Relaxed structures: Im-3m Cs(110) on F-43m GaP(110)

3 cells of Cs(110) on 4 of GaP(110), with [1-1-1] along [001]; the film is strained by +1.9% and +1.9% in the plane and −1.1% along its normal. The learned potential PET-MAD placed the film on the substrate, for up to three pairs of terminations. DFT then relaxed up to 6 Å on each side of the interface, with the rest of the substrate held and the rest of the film rigid, and the same atoms of each slab alone.

The interface (Cs9Ga40P40), relaxed in r2SCAN+rVV10:
89
Lattice="0 5.4344 0 -15.3709 0 0 0 0 43.2" pbc="T T F"
P -11.534 1.202 7.33
P -7.692 1.202 7.33
P -3.849 1.202 7.33
P -0.006 1.202 7.33
Ga -13.455 2.338 7.93
Ga -9.613 2.338 7.93
Ga -5.77 2.338 7.93
Ga -1.927 2.338 7.93
Ga -11.529 0.001 9.379
Ga -7.686 0.001 9.379
Ga -3.843 0.001 9.379
Ga -0.001 0.001 9.379
P -13.452 4.078 9.465
P -9.609 4.078 9.465
P -5.766 4.078 9.465
P -1.924 4.078 9.465
P -11.529 1.336 11.356
P -7.686 1.336 11.356
P -3.843 1.336 11.356
P -0.001 1.336 11.356
Ga -13.448 2.704 11.394
Ga -9.606 2.704 11.394
Ga -5.763 2.704 11.394
Ga -1.92 2.704 11.394
Ga -11.528 0 13.292
Ga -7.685 0 13.292
Ga -3.843 0 13.292
Ga 0 0 13.292
P -13.45 4.076 13.292
P -9.607 4.076 13.292
P -5.764 4.076 13.292
P -1.921 4.076 13.292
P -11.528 1.359 15.214
P -7.685 1.359 15.214
P -3.843 1.359 15.214
P 0 1.359 15.214
Ga -13.45 2.717 15.214
Ga -9.607 2.717 15.214
Ga -5.764 2.717 15.214
Ga -1.921 2.717 15.214
Ga -11.528 0 17.135
Ga -7.685 0 17.135
Ga -3.843 0 17.135
Ga 0 0 17.135
P -13.45 4.076 17.135
P -9.607 4.076 17.135
P -5.764 4.076 17.135
P -1.921 4.076 17.135
P -11.528 1.359 19.056
P -7.685 1.359 19.056
P -3.843 1.359 19.056
P 0 1.359 19.056
Ga -13.45 2.717 19.056
Ga -9.607 2.717 19.056
Ga -5.764 2.717 19.056
Ga -1.921 2.717 19.056
Ga -11.529 5.397 20.935
Ga -7.663 5.41 20.95
Ga -3.841 0.029 21.017
P -13.457 4.054 21.006
P -9.602 4.05 21.008
P -5.748 4.058 20.995
P -1.936 4.057 21
Ga -0.025 5.415 20.955
P -11.532 1.333 22.881
P -7.647 1.353 22.88
P -0.044 1.366 22.882
Ga -13.478 2.679 22.943
Ga -9.583 2.669 22.942
P -3.845 1.296 22.985
Ga -5.676 2.745 22.975
Ga -2.015 2.757 22.993
Ga -11.527 4.911 24.241
Ga -7.641 4.941 24.264
Ga -0.053 4.979 24.296
P -13.473 3.941 25.009
P -9.589 3.926 25.016
P -5.722 3.991 24.976
P -1.976 4.018 24.989
Ga -3.877 0.172 25.17
Cs -6.734 1.461 27.033
Cs -11.584 1.691 26.956
Cs -1.232 1.46 27.155
Cs -14.371 0.615 31.6
Cs -4.124 2.426 31.6
Cs -9.248 4.238 31.6
Cs -6.684 0.613 35.9
Cs -11.808 2.425 35.9
Cs -1.561 4.236 35.9

The strained slab of Im-3m Cs(110) alone (Cs9), relaxed in r2SCAN+rVV10:
9
Lattice="0 5.4344 0 -15.3709 0 0 0 0 22.4" pbc="T T F"
Cs -6.888 0.742 6.936
Cs -11.998 2.505 6.875
Cs -1.755 4.284 6.884
Cs -14.513 0.6 11.224
Cs -4.266 2.411 11.224
Cs -9.389 4.223 11.224
Cs -6.826 0.598 15.525
Cs -11.95 2.41 15.525
Cs -1.703 4.221 15.525
